Relaxed structures: amorphous SiO2/HfO2 with an oxide layer of 75% V and 25% Ra

Each slab has the added oxide between SiO2 below and HfO2 above. Learned potentials melted, quenched and relaxed it. DFT then relaxed only its middle, for up to 12 steps.

A slab (Hf24O113Ra2Si24V6), relaxed in r2SCAN:
169
Lattice="10.5 0 0 0 10.5 0 0 0 30" pbc="T T F"
O 6.674 5.241 5.265
O 9.338 4.465 5.406
O 5.724 2.921 5.509
O 8.583 6.984 5.495
O 5.652 0.36 5.639
O 3.814 4.537 5.72
O 0.122 8.522 5.737
O 7.84 9.416 5.733
O 0.932 2.723 5.782
Si 8.158 5.497 5.895
O 5.369 8.294 5.885
O 1.144 0.239 5.98
Si 5.435 4.437 5.964
O 3.397 1.702 6.072
O 3.029 6.829 6.101
Si 9.041 8.372 6.151
Si 5.002 1.686 6.255
Si 6.322 9.556 6.299
Si 0.051 3.935 6.36
Si 1.845 1.586 6.482
O 1.177 5.092 6.582
O 2.973 9.179 6.626
Si 1.333 9.261 6.583
Si 2.759 5.348 6.683
Si 4.019 7.942 6.717
O 5.596 4.886 7.526
O 8.157 5.403 7.522
O 5.412 1.902 7.801
O 9.838 3.473 7.754
O 8.956 8.503 7.773
O 6.14 9.698 7.917
O 1.737 1.59 8.102
O 0.969 8.95 8.14
O 4.577 7.365 8.154
O 3.217 5.222 8.266
Si 8.679 4.283 8.573
Si 4.744 5.787 8.579
O 9.903 0.354 8.835
Si 9.995 9.21 8.785
O 7.448 3.324 9.031
Si 6.272 2.226 9.123
Si 0.714 1.219 9.4
Si 6.413 9.896 9.479
O 7.034 0.888 9.651
O 9.388 5.101 9.78
O 5.123 2.743 10.138
O 7.365 8.735 10.115
O 0.15 2.549 10.191
O 4.737 5.689 10.187
O 9.967 8.59 10.245
O 5.018 9.945 10.287
O 1.384 0.344 10.637
O 7.063 5.458 10.701
Si 8.589 5.444 11.142
Si 8.623 8.404 11.086
Si 5.675 5.471 11.48
Si 4.762 2.759 11.708
O 8.787 6.929 11.727
V 10.059 2.95 11.841
Si 4.782 10.27 11.857
O 3.222 3.015 12.06
O 8.84 4.221 12.148
O 3.269 9.894 12.168
Si 1.737 10.428 12.205
O 5.176 1.298 12.286
O 5.508 4.079 12.303
O 8.513 9.422 12.337
O 9.557 1.611 12.495
O 5.584 6.663 12.546
O 5.75 9.302 12.701
O 0.86 3.624 12.787
O 0.879 9.274 12.959
O 1.749 1.226 13.178
Si 2.162 2.777 13.277
Si 5.715 7.925 13.527
V 8.578 8.847 13.973
O 9.784 7.771 14.212
O 7.136 7.909 14.348
O 4.534 7.917 14.598
O 2.682 3.29 14.712
V 1.112 8.508 14.704
O 1.854 7.052 14.836
O 8.076 2.549 14.851
O 2.346 9.732 15.018
O 8.823 10.144 15.023
O 5.023 0.035 15.59
V 3.968 9.296 15.582
V 8.982 1.443 15.656
O 10.494 1.947 15.884
O 0.429 8.423 16.332
Ra 5.833 2.708 16.356
V 2.439 3.618 16.516
O 0.977 4.639 16.521
O 3.59 4.787 16.841
O 3.132 2.094 17.007
Hf 1.094 6.565 16.987
O 3.725 8.632 17.074
O 8.105 1.245 17.185
Ra 8.474 8.803 17.742
O 10.182 6.553 18.429
O 2.247 6.888 18.509
O 7.408 6.59 18.632
O 2.216 3.563 18.719
O 7.481 3.555 18.705
O 4.806 0.024 18.833
O 9.961 0.172 18.849
O 4.77 3.42 18.856
O 10.018 3.526 18.873
O 2.275 10.432 18.857
O 4.69 6.941 18.99
Hf 3.369 1.676 19.102
Hf 8.883 1.866 19.051
Hf 3.53 8.774 19.138
Hf 3.556 5.181 19.17
Hf 8.633 5.157 19.223
O 7.129 8.834 20.052
O 7.246 1.531 20.203
Hf 6.124 3.422 20.344
Hf 6.228 6.986 20.276
Hf 0.779 10.401 20.311
Hf 0.895 3.52 20.36
Hf 0.765 7.009 20.355
Hf 6.024 10.424 20.428
O 1.952 1.761 20.531
O 2.04 5.3 20.544
O 2.027 8.588 20.478
O 7.285 5.167 20.724
O 4.711 1.738 20.814
O 9.962 1.792 20.837
O 4.765 5.11 20.794
O 9.977 5.295 20.814
O 10.053 8.634 20.778
O 4.705 8.757 20.837
O 0.639 3.471 22.473
O 5.887 3.457 22.467
O 0.647 6.976 22.483
O 5.895 6.952 22.474
O 0.645 10.462 22.476
O 5.893 10.454 22.472
O 3.358 3.46 22.66
O 8.611 3.466 22.666
O 3.365 6.963 22.671
O 8.617 6.965 22.678
O 3.364 10.46 22.668
O 8.614 10.461 22.672
Hf 4.474 1.711 22.948
Hf 4.478 5.209 22.95
Hf 9.724 1.715 22.953
Hf 9.729 5.215 22.962
Hf 4.48 8.711 22.955
Hf 9.733 8.715 22.967
Hf 1.89 3.464 24.056
Hf 7.136 3.459 24.055
Hf 1.896 6.965 24.066
Hf 7.141 6.958 24.063
Hf 1.891 10.464 24.061
Hf 7.14 10.458 24.059
O 0.59 1.722 24.427
O 5.839 1.71 24.425
O 0.598 5.219 24.436
O 5.843 5.203 24.428
O 0.596 8.723 24.447
O 5.844 8.707 24.433
O 3.034 1.714 24.478
O 8.281 1.712 24.478
O 3.04 5.21 24.477
O 8.286 5.208 24.487
O 3.039 8.715 24.483
O 8.286 8.712 24.489

A slab (Hf24O113Ra2Si24V6), relaxed in r2SCAN:
169
Lattice="10.5 0 0 0 10.5 0 0 0 30" pbc="T T F"
O 9.456 5.36 5.256
O 6.75 5.894 5.278
O 4.896 7.964 5.252
O 4.37 0.25 5.553
O 1.628 4.806 5.639
O 0.571 7.324 5.553
O 4.18 5.397 5.71
O 2.514 9.02 5.654
Si 5.356 6.507 5.871
O 6.089 2.103 6.019
O 3.513 2.834 5.997
Si 0.357 5.767 5.992
Si 4.083 9.208 5.977
O 0.042 10.028 6.007
Si 8.049 5.33 6.083
Si 1.043 8.726 6.213
Si 3.06 4.377 6.311
Si 4.574 1.642 6.371
O 7.927 3.803 6.591
O 8.487 1.21 6.788
Si 7.349 2.369 7
Si 9.803 0.37 7.211
O 8.207 6.273 7.404
O 5.62 6.753 7.454
O 0.142 5.611 7.612
O 4.476 9.098 7.557
O 1.114 8.47 7.805
O 0.369 1.413 7.915
O 2.906 4.525 7.935
O 4.504 1.344 7.975
O 9.441 9.755 8.339
Si 4.758 7.742 8.391
O 6.78 2.412 8.536
Si 9.351 6.058 8.518
O 3.315 7.041 8.558
Si 0.017 8.71 8.963
Si 5.514 1.598 9.196
Si 2.899 5.608 9.157
O 9.643 7.411 9.335
Si 0.632 1.632 9.492
O 9.031 4.917 9.613
O 5.98 0.175 9.8
O 0.537 3.201 9.844
O 5.523 8.096 9.782
O 2.015 0.937 9.969
O 1.541 5.917 10.015
O 0.98 9.056 10.212
O 4.027 5.201 10.251
O 9.974 0.902 10.374
O 4.701 2.337 10.384
Si 5.289 9.464 10.635
Si 9.861 4.007 10.652
O 3.668 9.58 10.712
Si 2.121 10.029 10.803
O 8.854 2.987 11.401
Si 1.21 5.987 11.62
Si 9.389 1.494 11.762
O 0.121 4.802 11.834
Si 4.078 5.342 11.87
Si 4.422 2.404 11.975
O 5.96 9.581 12.12
O 8.152 0.573 12.165
O 0.448 7.256 12.279
O 2.61 5.784 12.393
O 5.212 6.345 12.404
O 8.051 6.565 12.45
O 1.765 10.171 12.384
O 2.958 1.9 12.465
O 4.469 3.913 12.47
O 5.722 1.697 12.694
O 0.163 1.671 12.792
Si 6.711 0.329 12.873
Si 1.67 1.117 13.097
V 9.511 6.989 13.339
V 6.646 5.995 13.415
O 6.905 4.38 13.838
O 9.21 8.337 14.095
O 6.943 0.444 14.437
O 9.569 5.659 14.5
O 1.8 1.1 14.73
O 6.539 6.89 14.762
O 4.475 0.86 14.865
Hf 6.418 2.42 14.94
O 8.484 2.74 15.102
O 4.905 3.634 15.49
V 8.928 4.353 15.563
V 3.188 0.559 15.757
O 2.98 9.329 15.872
O 0.159 9.243 16.225
O 1.281 6.995 16.296
O 7.739 4.902 16.504
O 10.327 4.097 16.584
O 6.315 1.934 16.848
V 1.53 8.668 16.847
Ra 10.193 1.241 16.987
O 3.449 1.603 17.179
Hf 4.433 3.581 17.336
O 2.874 4.857 17.392
Ra 6.993 7.454 17.415
Hf 0.68 5.622 17.639
O 1.743 10.086 18.008
O 5.248 5.2 18.503
O 9.34 6.041 18.456
O 7.888 10.219 18.49
O 1.699 7.505 18.584
Hf 6.474 1.181 18.677
O 8.492 2.346 18.689
O 4.621 7.731 18.752
O 1.565 2.324 18.961
Hf 3.373 6.098 19.014
O 4.909 10.489 19.128
Hf 2.937 0.773 19.197
O 5.264 2.765 19.172
O 1.412 5.165 19.42
O 10.196 9.194 20.076
V 8.779 2.498 20.319
Hf 8.82 5.51 20.311
Hf 5.599 4.44 20.382
O 3.559 4.479 20.37
Hf 1.305 8.231 20.449
Hf 4.76 8.76 20.398
O 2.833 9.591 20.381
Hf 8.386 9.893 20.419
Hf 1.764 3.478 20.527
O 7.494 3.758 20.561
O 10.032 3.79 20.555
O 6.756 8.825 20.616
O 7.249 1.226 20.697
O 6.855 6.14 20.683
O 9.893 1.238 20.804
O 3.104 1.81 20.908
O 10.294 6.713 20.942
O 3.287 7.098 20.872
O 1.54 5.19 22.471
O 5.047 5.191 22.473
O 8.541 5.187 22.475
O 1.54 10.44 22.471
O 5.05 10.44 22.472
O 8.541 10.438 22.475
O 1.54 2.463 22.664
O 5.042 2.465 22.666
O 8.539 2.463 22.671
O 1.542 7.715 22.663
O 5.044 7.715 22.667
O 8.542 7.714 22.669
Hf 6.791 1.348 22.96
Hf 10.29 1.348 22.958
Hf 3.292 1.351 22.955
Hf 3.293 6.601 22.955
Hf 6.793 6.598 22.959
Hf 10.291 6.599 22.957
Hf 1.541 3.935 24.053
Hf 5.042 3.934 24.055
Hf 8.541 3.934 24.058
Hf 1.543 9.185 24.053
Hf 5.045 9.185 24.056
Hf 8.544 9.184 24.058
O 3.291 5.227 24.425
O 6.791 5.225 24.432
O 10.29 5.227 24.429
O 3.293 10.477 24.424
O 6.792 10.475 24.434
O 10.292 10.476 24.43
O 3.29 2.787 24.479
O 6.789 2.784 24.485
O 10.292 2.786 24.482
O 3.293 8.037 24.48
O 6.793 8.034 24.484
O 10.295 8.036 24.481

A slab (Hf24O113Ra2Si24V6), relaxed in r2SCAN:
169
Lattice="10.5 0 0 0 10.5 0 0 0 30" pbc="T T F"
O 3.771 7.743 5.282
O 9.585 5.311 5.386
O 9.465 2.635 5.508
O 9.933 0.17 5.56
O 1.26 6.575 5.559
O 5.697 9.625 5.563
O 1.648 9.165 5.66
O 7.476 1.032 5.923
O 9.752 8.157 5.939
Si 2.315 7.725 5.978
Si 10.224 6.617 6.124
O 6.062 6.858 6.053
Si 5.131 8.196 6.069
Si 9.016 1.282 6.276
O 4.958 1.707 6.259
Si 9.757 3.975 6.314
Si 0.182 9.459 6.276
Si 6.038 0.501 6.385
O 5.662 4.224 6.627
O 0.708 3.971 7.031
Si 4.71 3.021 7.197
O 3.136 3.356 7.225
Si 5.891 5.716 7.227
O 8.655 4.036 7.502
O 2.402 7.455 7.588
O 4.741 8.423 7.64
O 9.818 6.382 7.695
O 6.136 0.165 7.945
O 9.345 1.273 7.897
O 0.458 9.829 7.852
Si 1.774 3.389 8.096
O 4.539 5.926 8.119
O 7.151 5.95 8.216
Si 8.667 5.42 8.336
Si 3.788 7.325 8.395
O 1.317 1.88 8.527
Si 0.189 0.711 8.685
O 5.104 2.772 8.742
Si 5.903 1.31 9.229
O 1.97 4.116 9.492
O 9.29 5.201 9.776
O 3.627 7.734 9.947
O 7.379 1.49 9.95
O 9.986 0.487 10.143
O 4.864 0.842 10.405
Si 8.536 0.762 10.898
Si 1.816 3.425 10.964
O 2.452 1.893 11.104
Si 9.423 4.498 11.194
O 0.206 3.493 11.287
O 7.949 3.824 11.409
Si 4.119 8.194 11.428
O 7.775 9.933 11.382
O 5.299 4.756 11.508
O 5.734 8.329 11.479
Si 3.701 0.86 11.554
O 2.587 4.54 11.821
O 3.453 9.71 11.765
O 9.048 1.485 12.288
Si 6.661 4.253 12.282
O 9.56 5.696 12.258
Si 3.947 5.213 12.353
O 3.789 6.851 12.371
Si 6.956 8.951 12.355
O 8.107 7.862 12.742
O 4.119 1.585 12.971
O 6.295 2.963 13.196
O 7.084 5.502 13.211
Si 8.442 6.374 13.223
O 4.134 4.321 13.738
O 6.25 9.625 13.67
Si 4.806 2.808 13.813
V 9.459 1.479 14.028
O 0.847 4.428 14.529
O 0.622 1.1 14.557
O 8.565 0.364 14.698
O 9.151 6.132 14.665
O 9.043 3.064 14.769
V 9.887 4.583 15.203
O 7.204 7.744 15.188
O 1.075 8.793 15.276
V 6.118 8.909 15.341
O 4.758 2.483 15.398
O 4.604 8.01 15.668
V 1.117 10.305 15.861
Ra 2.099 2.957 16.41
O 2.565 0.137 16.727
Ra 9.416 7.861 16.662
O 10.132 4.82 16.847
O 6.522 9.754 16.761
V 5.546 2.94 16.994
O 6.436 4.336 17.047
O 10.354 10.425 16.988
O 3.495 5.77 17.14
V 4.586 7.111 17.206
O 6.531 1.738 17.477
O 6.22 6.811 17.45
O 4.299 3.13 18.2
O 4.121 8.344 18.363
O 1.366 3.866 18.784
O 8.55 6.499 18.837
O 1.25 9.085 18.822
O 8.49 9.209 18.778
Hf 6.834 10.498 18.768
O 1.393 1.168 18.885
O 8.517 1.198 18.914
O 8.444 3.997 18.89
Hf 6.839 5.29 18.942
O 1.304 6.382 18.902
O 4.819 0.57 19.003
Hf 2.956 10.254 19.006
Hf 10.159 5.056 19.209
Hf 2.978 5.159 19.185
Hf 10.163 10.412 19.212
O 4.853 5.937 19.271
O 6.417 8.885 20.104
O 6.37 3.616 20.15
Hf 4.825 2.259 20.297
Hf 8.304 2.574 20.348
Hf 1.401 2.508 20.398
Hf 4.806 7.678 20.381
Hf 1.313 7.779 20.395
Hf 8.336 7.844 20.369
O 3.221 3.621 20.519
O 3.14 8.918 20.576
O 6.658 1.143 20.743
O 10.152 3.648 20.656
O 10.083 8.938 20.692
O 3.056 1.087 20.79
O 10.168 1.151 20.85
O 2.987 6.393 20.841
O 6.756 6.425 20.796
O 10.101 6.382 20.839
O 1.356 2.283 22.479
O 4.861 2.283 22.473
O 8.36 2.284 22.476
O 1.361 7.534 22.489
O 4.863 7.535 22.489
O 8.364 7.537 22.49
O 1.362 5.008 22.677
O 4.862 5.009 22.672
O 8.361 5.011 22.678
O 1.36 10.256 22.676
O 4.86 10.255 22.676
O 8.36 10.256 22.683
Hf 3.11 0.873 22.959
Hf 6.61 0.871 22.961
Hf 10.11 0.874 22.965
Hf 3.112 6.125 22.97
Hf 6.611 6.126 22.969
Hf 10.112 6.127 22.971
Hf 1.36 3.537 24.063
Hf 4.86 3.535 24.058
Hf 8.359 3.535 24.061
Hf 1.36 8.79 24.072
Hf 4.86 8.79 24.073
Hf 8.361 8.788 24.076
O 3.111 2.244 24.428
O 6.609 2.242 24.43
O 10.107 2.244 24.436
O 3.11 7.496 24.443
O 6.612 7.494 24.445
O 10.113 7.496 24.446
O 3.112 4.684 24.491
O 6.608 4.683 24.49
O 10.11 4.684 24.491
O 3.11 9.94 24.494
O 6.607 9.937 24.497
O 10.111 9.939 24.497

A slab (Hf24O113Ra2Si24V6), relaxed in r2SCAN:
169
Lattice="10.5 0 0 0 10.5 0 0 0 30" pbc="T T F"
O 0.125 0.099 5.229
O 0.422 7.996 5.287
O 2.744 9.601 5.436
O 8.546 9.056 5.533
O 8.246 1.367 5.654
Si 1.164 9.407 5.695
O 7.656 3.997 5.838
O 8.871 6.288 5.797
Si 9.131 0.048 5.936
Si 9.46 7.758 6.017
O 4.395 0.877 6.386
O 6.388 6.367 6.373
O 4.925 8.612 6.451
Si 7.792 2.586 6.643
Si 7.702 5.45 6.572
Si 3.871 9.848 6.621
O 3.899 6.18 7.094
Si 5.206 7.167 7.134
O 3.931 3.467 7.197
O 6.352 2.299 7.297
O 1.158 9.436 7.307
Si 4.771 2.083 7.429
O 9.299 10.493 7.566
O 9.624 7.905 7.652
O 8.867 2.793 7.855
Si 3.706 4.853 8.029
Si 10.282 9.322 8.113
O 7.91 5.144 8.178
O 3.472 9.816 8.209
O 2.251 5.004 8.728
O 5.641 7.363 8.699
O 4.45 1.598 8.942
O 10.226 4.669 8.928
Si 8.786 3.986 8.965
O 4.758 5.001 9.29
Si 4.082 0.11 9.495
Si 1.079 4.737 9.748
O 10.357 9.349 9.69
Si 5.305 6.387 9.94
O 5.53 9.984 10.018
O 1.35 3.292 10.435
O 8.376 3.583 10.494
O 2.921 0.151 10.606
O 0.927 5.927 10.839
O 8.174 10.434 10.887
O 4.393 7.327 10.97
O 6.418 6.156 11.138
Si 9.705 9.778 11.082
Si 6.592 10.114 11.224
O 0.422 0.103 11.755
Si 2.047 0.319 11.968
Si 1.249 3.103 12.041
O 9.369 8.463 11.969
O 6.749 8.602 12.045
Si 8.621 3.336 12.118
Si 5.556 7.198 12.142
O 5.874 0.535 12.308
O 10.172 2.943 12.384
Si 1.227 5.911 12.436
O 2.131 1.847 12.489
O 7.68 2.181 12.703
O 1.873 4.444 12.693
O 2.193 7.095 12.868
Si 8.172 8.386 13.034
O 8.273 4.585 13.07
O 2.725 9.886 13.085
O 10.404 6.02 13.33
Si 6.355 1.609 13.442
O 5.165 2.729 13.612
O 5.202 7.131 13.63
O 7.998 6.989 13.742
Si 8.978 5.703 13.992
V 2.065 8.475 13.989
O 8.244 9.53 14.159
O 0.54 8.875 14.301
O 6.583 0.923 14.858
O 2.413 3.407 14.926
V 4.236 3.293 15.019
O 2.77 8.095 15.444
O 4.773 4.736 15.465
O 9.111 5.509 15.57
V 8.762 9.521 15.889
Ra 5.221 7.267 16.222
O 4.622 2.248 16.286
O 10.248 2.826 16.326
V 1.336 3.635 16.276
O 9.582 8.114 16.311
O 9.698 0.285 16.39
Hf 5.833 0.658 16.722
O 4.589 9.779 16.733
O 1.094 5.253 16.788
O 7.392 9.518 16.972
O 7.743 1.912 17.293
O 2.18 2.745 17.35
Hf 9.794 6.381 17.302
V 9.47 1.924 17.631
Ra 1.975 9.444 17.675
O 8.239 5.565 18.232
O 0.383 1.25 18.619
O 0.695 7.067 18.674
O 6.043 0.623 18.851
O 9.136 3.169 18.853
O 3.509 7.236 18.926
O 8.897 7.94 18.889
O 3.237 0.797 19.109
O 6.373 7.304 19.061
O 8.59 0.53 19.178
O 0.909 4.147 19.21
O 3.447 4.125 19.181
O 6.413 4.151 19.264
Hf 7.429 9.285 19.283
Hf 2.12 2.44 19.437
Hf 7.261 2.23 19.452
Hf 2.119 5.791 19.472
V 7.145 5.783 19.595
O 0.605 9.41 20.422
Hf 4.547 0.466 20.55
Hf 10.087 7.719 20.511
O 5.854 9.285 20.549
Hf 10.029 0.554 20.63
Hf 4.606 7.609 20.565
Hf 4.754 4.034 20.683
Hf 10.032 4.018 20.651
O 5.77 2.228 20.807
O 0.629 2.28 20.932
O 8.425 5.712 20.851
O 5.8 5.837 20.917
O 0.533 5.904 20.922
O 3.313 2.393 21.119
O 8.513 2.374 21.09
O 3.28 5.854 21.127
O 3.42 9.269 21.086
O 8.56 9.288 21.053
O 4.438 0.571 22.723
O 9.691 0.572 22.735
O 4.439 4.078 22.728
O 9.69 4.074 22.736
O 4.438 7.57 22.725
O 9.691 7.569 22.735
O 1.912 0.571 22.921
O 7.163 0.572 22.925
O 1.909 4.074 22.916
O 7.164 4.072 22.925
O 1.908 7.568 22.922
O 7.162 7.572 22.928
Hf 3.028 2.323 23.203
Hf 8.281 2.322 23.216
Hf 3.029 5.822 23.208
Hf 8.281 5.824 23.219
Hf 3.026 9.32 23.205
Hf 8.279 9.322 23.217
Hf 0.446 0.57 24.316
Hf 5.689 0.571 24.31
Hf 0.447 4.071 24.317
Hf 5.692 4.072 24.313
Hf 0.444 7.569 24.319
Hf 5.688 7.571 24.314
O 1.593 2.324 24.732
O 4.396 2.323 24.677
O 6.837 2.322 24.737
O 9.65 2.322 24.69
O 1.593 5.817 24.739
O 4.394 5.83 24.686
O 6.836 5.82 24.741
O 9.648 5.827 24.696
O 1.594 9.318 24.738
O 4.395 9.323 24.678
O 6.837 9.322 24.741
O 9.652 9.323 24.689

A slab (Hf24O113Ra2Si24V6), relaxed in r2SCAN:
169
Lattice="10.5 0 0 0 10.5 0 0 0 30" pbc="T T F"
O 7.008 1.477 5.334
O 7.602 4.289 5.367
O 7.91 9.407 5.42
O 3.692 1.853 5.535
O 3.615 4.779 5.635
O 8.846 6.849 5.593
O 2.352 7.379 5.71
O 5.194 10.15 5.738
O 0.074 8.82 5.943
O 2.514 9.981 6.037
Si 6.789 10.482 5.979
Si 7.038 2.917 6.104
Si 9.007 8.393 6.146
Si 7.943 5.652 6.24
Si 3.836 0.393 6.288
Si 3.943 3.288 6.289
Si 1.629 8.667 6.431
Si 2.973 6.073 6.457
O 5.534 3.272 6.645
O 6.534 6.389 6.552
O 1.665 5.462 7.209
O 8.116 2.613 7.27
O 2.869 3.189 7.519
O 4.109 6.675 7.463
O 8.678 5.124 7.604
O 6.96 10.434 7.6
O 8.649 8.45 7.744
O 0.127 3.354 7.822
O 3.984 0.674 7.894
Si 5.672 6.67 7.883
Si 1.584 4.051 7.987
Si 9.042 3.619 8.118
O 1.655 8.47 8.057
Si 7.398 9.168 8.52
O 6.181 8.06 8.579
O 5.913 5.393 8.851
Si 3.739 0.67 9.492
O 1.693 4.495 9.55
O 8.829 3.152 9.61
Si 1.544 9.059 9.555
O 2.273 0.006 9.688
O 10.481 9.121 10.03
O 7.534 9.79 9.985
O 3.73 2.129 10.175
O 4.962 10.412 10.259
Si 6.037 5.16 10.506
O 2.371 8.092 10.54
Si 6.346 10.206 11.042
Si 8.85 3.762 11.084
O 4.812 4.264 11.11
O 7.441 4.561 11.111
Si 1.327 4.659 11.111
O 6.071 6.659 11.107
O 10.208 4.612 11.312
Si 3.766 3.051 11.505
O 8.539 7.811 11.506
Si 9.791 8.875 11.499
O 2.242 3.526 11.834
O 6.933 0.973 11.869
O 1.789 5.995 11.858
Si 1.935 7.588 12.02
Si 7.011 7.586 12.032
O 8.982 2.537 12.105
O 6.245 9.006 12.117
O 9.329 10.323 12.066
O 0.484 8.241 12.382
Si 8.432 1.085 12.514
O 4.144 2.216 12.869
O 2.974 7.982 13.156
O 7.026 6.918 13.512
O 8.469 1.126 14.126
V 4.081 2.276 14.681
O 4.704 9.933 14.748
O 9.517 8.192 14.814
O 1.472 9.786 15.004
O 4.041 3.844 15.058
Hf 3.202 8.49 15.064
V 6.545 7.205 15.158
O 5.621 1.725 15.323
O 4.87 7.192 15.253
O 6.962 8.824 15.546
O 1.582 7.274 15.622
V 0.342 8.546 15.623
V 8.775 1.754 15.747
V 5.996 10.412 15.75
O 2.843 1.64 15.761
O 8.367 3.462 15.94
O 7.263 5.91 16.03
O 10.344 1.542 16.317
O 7.691 0.803 16.562
Ra 1.866 4.778 16.625
Si 8.082 4.768 16.934
Hf 1.728 0.306 17.039
O 3.052 9.256 16.991
O 0.039 9.363 17.147
O 5.39 10.218 17.231
O 9.518 5.465 17.267
O 4.998 5.923 17.694
Ra 4.953 2.558 18.074
O 7.151 4.298 18.15
O 3.089 0.61 18.661
O 1.141 3.426 18.72
O 0.678 0.591 18.829
Hf 4.227 9.324 18.916
O 3.485 4.566 19
O 3.196 7.429 18.952
O 0.52 7.632 18.977
O 8.474 7.695 18.977
O 8.69 0.666 19.105
V 4.532 6.104 19.213
Hf 9.757 6.061 19.239
Hf 9.835 9.378 19.271
O 5.541 7.859 19.44
Hf 10.051 2.296 19.462
O 9.208 4.096 19.456
O 5.704 10.39 19.767
O 6.255 2.514 20.222
O 6.003 5.646 20.288
Hf 7.397 4.092 20.389
Hf 2.051 0.671 20.51
Hf 7.245 0.758 20.53
Hf 2.141 4.034 20.454
O 0.819 5.693 20.5
Hf 1.891 7.519 20.514
Hf 7.176 7.561 20.5
O 0.701 9.414 20.734
O 3.272 9.378 20.797
O 3.292 2.332 20.926
O 8.495 5.997 20.935
O 8.327 9.331 20.927
O 0.77 2.25 20.957
O 8.606 2.352 21.045
O 3.287 5.946 21.03
O 2.12 0.631 22.623
O 7.369 0.614 22.623
O 2.12 4.125 22.617
O 7.369 4.115 22.617
O 2.119 7.633 22.62
O 7.369 7.618 22.621
O 4.649 0.622 22.816
O 9.899 0.625 22.819
O 4.649 4.122 22.813
O 9.899 4.122 22.819
O 4.649 7.625 22.815
O 9.897 7.627 22.82
Hf 3.533 2.373 23.102
Hf 8.785 2.372 23.104
Hf 3.537 5.874 23.098
Hf 8.787 5.871 23.104
Hf 3.532 9.374 23.105
Hf 8.783 9.374 23.107
Hf 0.869 0.627 24.21
Hf 6.118 0.617 24.207
Hf 0.874 4.125 24.205
Hf 6.121 4.117 24.203
Hf 0.871 7.628 24.207
Hf 6.12 7.618 24.206
O 2.167 2.38 24.578
O 4.972 2.37 24.63
O 7.414 2.366 24.575
O 10.224 2.377 24.635
O 2.17 5.877 24.571
O 4.976 5.871 24.627
O 7.418 5.862 24.576
O 10.229 5.877 24.63
O 2.165 9.379 24.58
O 4.971 9.37 24.633
O 7.414 9.363 24.581
O 10.222 9.379 24.636
